Relaxed surfaces of BaBeF4SiO2 (P21)

Miller indices refer to the conventional cell with roughly a = 9.0 Å, b = 5.2 Å, c = 22.5 Å, beta = 83.6°. A slab's termination, or an adsorbate's site, needn't be the most stable one. Unless it was free, the lattice is the bulk crystal's, which may come from another functional.

A (001) slab (8 Ba, 8 Be, 32 F, 16 O and 8 Si atoms), relaxed in r2SCAN with the first 32 atoms held:
72
Lattice="5.1997 0 0 0 8.9216 0 0 0 35.6041" pbc="T T F"
F 2.391 5.191 12.245
Be 1.126 0.481 12.361
Be 1.13 4.945 13.112
F 2.383 0.695 13.245
F 5.095 0.73 13.27
Ba 3.758 7.251 13.365
F 1.122 3.488 13.597
F 1.089 6.025 14.208
F 3.689 2.897 14.774
F 3.721 5.434 15.384
Ba 1.158 1.671 15.616
F 2.495 8.192 15.711
F 4.983 8.227 15.736
Be 3.729 3.977 15.869
Be 3.726 8.441 16.62
F 4.991 3.731 16.736
F 2.507 3.763 16.806
Ba 1.119 6.128 16.886
F 3.693 0.979 17.101
F 3.744 7.362 17.718
F 1.093 1.676 18.362
F 1.279 8.038 18.753
Ba 3.742 2.752 19.129
F 4.946 5.318 19.091
Be 1.096 0.517 19.402
F 2.233 5.028 19.448
F 4.951 0.539 20.148
Be 0.847 5.035 20.177
F 2.297 0.733 20.344
Ba 3.505 7.286 20.323
F 0.491 3.696 20.773
F 0.857 6.295 21.081
F 3.396 2.654 7.812
F 3.067 5.241 8.202
Ba 0.932 1.639 8.687
Be 3.434 3.882 8.749
F 4.922 8.197 8.659
F 2.369 8.381 8.831
F 4.835 3.884 9.461
Be 3.708 8.412 9.582
Ba 1.15 6.168 9.839
F 2.364 3.596 9.878
F 3.873 0.904 10.216
F 3.699 7.26 10.63
F 1.142 1.573 11.274
F 1.094 7.948 11.872
Ba 3.719 2.797 12.093
F 5.109 5.155 12.17
O 3.004 0.837 23.41
O 0.391 1.38 23.413
O 3.833 3.34 23.364
O 2.113 5.314 23.402
O 4.67 5.858 23.415
O 1.262 7.815 23.359
Si 1.544 0.377 23.922
Si 4.144 1.864 23.926
Si 3.547 4.814 23.94
Si 0.948 6.323 23.886
O 1.532 0.354 25.532
O 4.125 1.893 25.539
O 3.564 4.781 25.544
O 0.96 6.338 25.507
Si 1.527 0.367 27.143
Si 0.962 6.321 27.12
Si 4.126 1.861 27.151
Si 3.562 4.82 27.154
O 2.968 0.861 27.669
O 0.368 1.361 27.669
O 3.84 3.34 27.721
O 2.12 5.33 27.656
O 4.725 5.82 27.655
O 1.24 7.802 27.684

A (001) slab (8 Ba, 8 Be, 32 F, 16 O and 8 Si atoms), relaxed in r2SCAN:
72
Lattice="5.1997 0 0 0 8.9216 0 0 0 37.2788" pbc="T T F"
F 3.382 0.375 7.998
F 3.166 2.962 8.348
Be 3.566 1.611 8.899
F 2.499 6.046 8.865
F 5.043 5.974 8.853
Ba 1.149 8.267 8.994
F 5.044 1.607 9.421
Be 3.774 6.123 9.705
Ba 1.205 3.883 9.869
F 2.617 1.377 10.152
F 3.822 7.521 10.4
F 3.751 4.937 10.724
F 1.127 8.377 11.62
F 1.288 5.795 11.807
F 5.167 2.946 12.097
Ba 3.795 0.439 12.393
Be 1.151 7.133 12.579
F 2.399 2.665 12.795
Be 0.933 2.738 13.325
Ba 3.626 4.961 13.35
F 5.041 7.146 13.373
F 2.382 7.294 13.484
F 0.47 1.466 13.994
F 0.857 4.055 14.142
O 3.815 1.096 16.49
O 2.103 3.074 16.515
O 4.66 3.606 16.523
O 1.243 5.574 16.453
O 3.005 7.513 16.515
O 0.393 8.067 16.519
Si 0.935 4.084 16.988
Si 1.542 7.053 17.02
Si 4.144 8.539 17.037
Si 3.533 2.572 17.065
O 0.942 4.11 18.607
O 1.536 7.019 18.631
O 4.136 8.562 18.648
O 3.542 2.549 18.672
Si 0.934 4.087 20.214
Si 1.544 7.042 20.242
Si 3.535 2.575 20.291
Si 4.142 8.528 20.259
O 3.843 1.086 20.825
O 2.06 3.053 20.756
O 4.703 3.585 20.763
O 1.216 5.563 20.789
O 2.993 7.514 20.76
O 0.406 8.068 20.763
F 3.457 2.604 23.137
F 3.07 5.193 23.285
F 4.982 8.287 23.795
Ba 1.026 1.698 23.929
F 2.442 8.435 23.906
Be 3.532 3.921 23.954
F 4.999 3.994 24.484
Be 3.75 8.447 24.699
Ba 1.195 6.22 24.886
F 2.568 3.713 25.182
F 3.888 0.864 25.472
F 3.726 7.204 25.659
F 1.151 1.723 26.555
F 1.222 8.06 26.879
F 0.017 5.282 27.127
Ba 3.804 2.776 27.41
Be 1.174 0.536 27.573
F 2.444 5.052 27.858
Ba 3.749 7.314 28.284
F 5.099 0.613 28.414
F 2.443 0.685 28.426
Be 0.966 5.048 28.38
F 0.566 3.697 28.931
F 0.782 6.284 29.281
